Relaxed surfaces of OsTaO6 (Fm-3m)

Miller indices refer to the conventional cell with roughly a = 7.5 Å. A slab's termination, or an adsorbate's site, needn't be the most stable one. Unless it was free, the lattice is the bulk crystal's, which may come from another functional.

A (100) slab with H added as an adsorbate (1 H, 12 O, 2 Os and 2 Ta atoms), relaxed in r2SCAN with the first 9 atoms held:
17
Lattice="5.3836 0 0 0 5.3836 0 0 0 22.4013" pbc="T T F"
O 0 0 5.995
Os 0 0 7.677
O 1.324 1.324 7.901
O 4.06 1.324 7.901
O 1.324 4.06 7.901
O 4.06 4.06 7.901
Ta 2.692 2.692 8.333
O 0 0 9.798
O 2.692 2.692 10.103
Ta 5.352 0.031 11.565
O 1.405 1.357 11.929
O 4.027 3.979 11.929
O 4.087 1.296 12.052
Os 2.764 2.62 12.201
O 1.303 4.08 12.458
H 1.273 4.11 13.426
O 2.772 2.612 13.925

A (100) slab (12 O, 2 Os and 2 Ta atoms), relaxed in r2SCAN with the first 9 atoms held:
16
Lattice="5.3836 0 0 0 5.3836 0 0 0 22.4013" pbc="T T F"
O 0 0 5.995
Os 0 0 7.677
O 1.324 1.324 7.901
O 4.06 1.324 7.901
O 1.324 4.06 7.901
O 4.06 4.06 7.901
Ta 2.692 2.692 8.333
O 0 0 9.798
O 2.692 2.692 10.103
Ta 0 0.003 11.568
O 1.349 1.391 11.999
O 3.997 1.351 12.001
O 1.388 4.039 11.999
O 4.034 3.999 11.997
Os 2.692 2.695 12.223
O 2.692 2.696 13.906
